Relaxed crystal structures

Ba2MgSb2 (Ibam), relaxed in r2SCAN+rVV10:
{"group": "Ibam", "cell": {"a": 14.312, "b": 7.424, "c": 7.047}, "sites": [["Ba", "8j", 0.359, 0.1887, 0], ["Mg", "4a", 0, 0, 0.25], ["Sb", "8j", 0.1128, 0.214, 0]]}

Ba2CdSb2 (Cmc21), relaxed in r2SCAN+rVV10:
{"group": "Cmc2_1", "cell": {"a": 4.901, "b": 18.341, "c": 8.39}, "sites": [["Ba", "4a", 0, 0.2941, 0.44], ["Ba", "4a", 0, 0.5317, 0.2683], ["Cd", "4a", 0, 0.0911, 0.6175], ["Sb", "4a", 0, 0.0639, -0.0246], ["Sb", "4a", 0, 0.3313, 0.0378]]}

Ba2SrSb2 (Pnma), relaxed in r2SCAN+rVV10:
{"group": "Pnma", "cell": {"a": 8.871, "b": 4.942, "c": 18.894}, "sites": [["Ba", "4c", 0.0108, 0.25, 0.3905], ["Ba", "4c", 0.3747, 0.25, 0.5674], ["Sr", "4c", 0.1542, 0.25, 0.7836], ["Sb", "4c", 0.1392, 0.25, 0.2049], ["Sb", "4c", 0.7674, 0.25, 0.5463]]}

Ba2MgSb2 (Pmmn), relaxed in r2SCAN:
{"group": "Pmmn", "origin": 2, "cell": {"a": 4.903, "b": 8.855, "c": 8.885}, "sites": [["Ba", "4e", 0.25, 0.4895, 0.719], ["Mg", "2a", 0.25, 0.25, 0.086], ["Sb", "2a", 0.25, 0.25, 0.3973], ["Sb", "2b", 0.25, 0.75, 0.0742]]}

Ba2SrSb2 (Pnma), relaxed in r2SCAN:
{"group": "Pnma", "cell": {"a": 13.535, "b": 4.929, "c": 12.716}, "sites": [["Ba", "4c", 0.0441, 0.25, 0.8712], ["Sr", "4c", 0.8876, 0.25, 0.5496], ["Ba", "4c", 0.2333, 0.25, 0.1983], ["Sb", "4c", 0.9993, 0.25, 0.3161], ["Sb", "4c", 0.3004, 0.25, 0.4997]]}

Ba2SrSb2 (P3m1), relaxed in r2SCAN:
{"group": "P3m1", "cell": {"a": 5.794, "c": 7.394}, "sites": [["Ba", "1a", 0, 0, 0], ["Sr", "1b", "1/3", "2/3", 0.6894], ["Ba", "1c", "2/3", "1/3", 0.3149], ["Sb", "1b", "1/3", "2/3", 0.2215], ["Sb", "1c", "2/3", "1/3", 0.7859]]}

BaSr2Sb2 (P-3m1), relaxed in r2SCAN:
{"group": "P-3m1", "cell": {"a": 5.445, "c": 8.364}, "sites": [["Ba", "1a", 0, 0, 0], ["Sr", "2d", "1/3", "2/3", 0.6488], ["Sb", "2d", "1/3", "2/3", 0.2378]]}

RaBa2Sb2 (P-3m1), relaxed in r2SCAN:
{"group": "P-3m1", "cell": {"a": 5.981, "c": 7.433}, "sites": [["Ra", "1a", 0, 0, 0], ["Ba", "2d", "1/3", "2/3", 0.6966], ["Sb", "2d", "1/3", "2/3", 0.2184]]}

RaBa2Sb2 (P-3m1), relaxed in r2SCAN+rVV10:
{"group": "P-3m1", "cell": {"a": 5.954, "c": 7.338}, "sites": [["Ra", "1a", 0, 0, 0], ["Ba", "2d", "1/3", "2/3", 0.6983], ["Sb", "2d", "1/3", "2/3", 0.2174]]}

RaBa2Sb2 (Pnma), relaxed in r2SCAN+rVV10:
{"group": "Pnma", "cell": {"a": 9.193, "b": 5.036, "c": 19.279}, "sites": [["Ra", "4c", 0.013, 0.25, 0.3915], ["Ba", "4c", 0.3778, 0.25, 0.5668], ["Ba", "4c", 0.145, 0.25, 0.7843], ["Sb", "4c", 0.1452, 0.25, 0.2015], ["Sb", "4c", 0.7616, 0.25, 0.543]]}

RaBa2Sb2 (Pnma), relaxed in r2SCAN+rVV10:
{"group": "Pnma", "cell": {"a": 13.845, "b": 4.997, "c": 12.935}, "sites": [["Ba", "4c", 0.0425, 0.25, 0.8731], ["Ba", "4c", 0.8836, 0.25, 0.5489], ["Ra", "4c", 0.2327, 0.25, 0.198], ["Sb", "4c", 0.9972, 0.25, 0.3106], ["Sb", "4c", 0.3072, 0.25, 0.4983]]}
